Relaxed structures from a DFT study of a free-standing (-101) film of 10 cation layers cut from monoclinic (P21/c) Hf0.5Zr0.5O2; Hf and Zr in alternate planes, bare

They can include metastable forms, forms that only their symmetry keeps from distorting, and reference structures, such as a clean host or a free molecule. Many lattices were held, and may come from another functional. Learned potentials proposed many of the starting structures, and made any amorphous part.

A film (10 Hf, 40 O and 10 Zr atoms), relaxed in r2SCAN+rVV10:
60
Lattice="5.2088 0 0 0 6.7262 0 0 0 33.6" pbc="T T F"
O 0.123 2.836 6.994
O 1.239 5.867 7.853
Hf 0.189 1.082 7.988
O 4.006 6.23 8.096
Zr 5.154 4.366 8.283
O 1.953 1.368 8.898
O 4.604 2.198 9.373
Zr 2.483 6.071 9.556
O 1.406 4.093 9.756
O 3.879 4.498 10.024
Hf 2.824 2.576 10.296
O 0.716 6.288 10.814
O 3.267 0.597 11.01
Hf 0.221 4.356 11.621
O 1.266 2.394 11.758
Zr 5 0.848 12.11
O 3.974 2.855 12.078
O 1.821 4.584 12.866
O 4.438 5.61 12.857
Zr 2.4 2.594 13.613
O 1.346 0.621 13.713
O 3.861 1.075 13.997
Hf 2.819 5.86 14.113
O 3.372 3.913 14.831
O 0.773 2.814 14.854
Hf 0.208 0.861 15.545
O 1.26 5.627 15.666
O 3.957 6.094 15.955
Zr 4.993 4.114 16.092
O 1.784 1.095 16.836
O 4.388 2.141 16.774
Zr 2.389 5.848 17.517
O 1.353 3.868 17.654
O 3.864 4.335 17.943
Hf 2.812 2.376 18.064
O 3.377 0.421 18.754
O 0.766 6.047 18.776
Hf 0.215 4.101 19.497
O 1.256 2.16 19.612
O 3.948 2.614 19.896
Zr 5.003 0.64 19.994
O 4.426 5.377 20.745
O 1.834 4.353 20.751
O 1.369 0.381 21.529
Zr 2.395 2.389 21.501
O 3.87 0.842 21.849
Hf 2.824 5.608 21.986
O 0.655 2.643 22.59
O 3.316 3.675 22.798
Hf 0.218 0.663 23.309
O 1.274 5.47 23.586
O 4.011 5.871 23.85
Zr 5.088 3.894 24.05
O 2.005 1.051 24.218
O 4.564 1.87 24.714
Zr 2.55 5.595 25.322
O 1.402 3.735 25.51
Hf 2.793 2.157 25.612
O 3.844 4.097 25.753
O 2.721 0.402 26.606

A film (10 Hf, 40 O and 10 Zr atoms), relaxed in r2SCAN+rVV10:
60
Lattice="5.2088 0 0 0 6.7262 0 0 0 33.6" pbc="T T F"
O 2.543 4.635 7.019
O 1.37 0.886 7.852
Zr 2.437 2.85 7.982
O 3.817 1.235 8.098
Hf 2.67 6.156 8.306
O 0.613 3.098 8.856
O 3.159 3.942 9.43
Hf 0.138 1.091 9.545
O 1.208 5.861 9.74
O 3.952 6.259 10.005
Zr 4.997 4.31 10.278
O 1.869 1.336 10.802
O 4.528 2.311 10.995
Zr 2.388 6.097 11.619
O 1.342 4.119 11.763
Hf 2.817 2.598 12.099
O 3.847 4.58 12.083
O 0.748 6.305 12.837
O 3.336 0.656 12.859
Hf 0.207 4.341 13.597
O 1.271 2.387 13.685
O 3.964 2.839 13.973
Zr 4.997 0.881 14.095
O 4.411 5.639 14.809
O 1.802 4.591 14.85
Zr 2.4 2.613 15.535
O 1.353 0.635 15.664
O 3.865 1.101 15.953
Hf 2.821 5.868 16.081
O 0.784 2.824 16.803
O 3.389 3.918 16.774
Hf 0.216 0.875 17.498
O 1.261 5.641 17.627
O 3.958 6.108 17.914
Zr 5.004 4.129 18.043
O 4.405 2.153 18.728
O 1.804 1.105 18.772
Zr 2.393 5.861 19.484
O 1.359 3.902 19.606
O 3.873 4.355 19.893
Hf 2.812 2.4 19.985
O 3.357 0.438 20.737
O 0.736 6.085 20.722
O 1.244 2.162 21.502
Hf 0.213 4.144 21.477
O 3.949 2.623 21.819
Zr 4.993 0.641 21.964
O 1.908 4.424 22.603
O 4.463 5.406 22.769
Zr 2.392 2.428 23.307
O 1.349 0.474 23.572
O 3.815 0.881 23.844
Hf 2.746 5.65 24.042
O 0.571 2.772 24.193
O 3.234 3.645 24.719
Hf 0.07 0.596 25.281
O 1.216 5.508 25.49
Zr 5.042 3.894 25.618
O 3.979 5.859 25.732
O 5.128 2.107 26.581
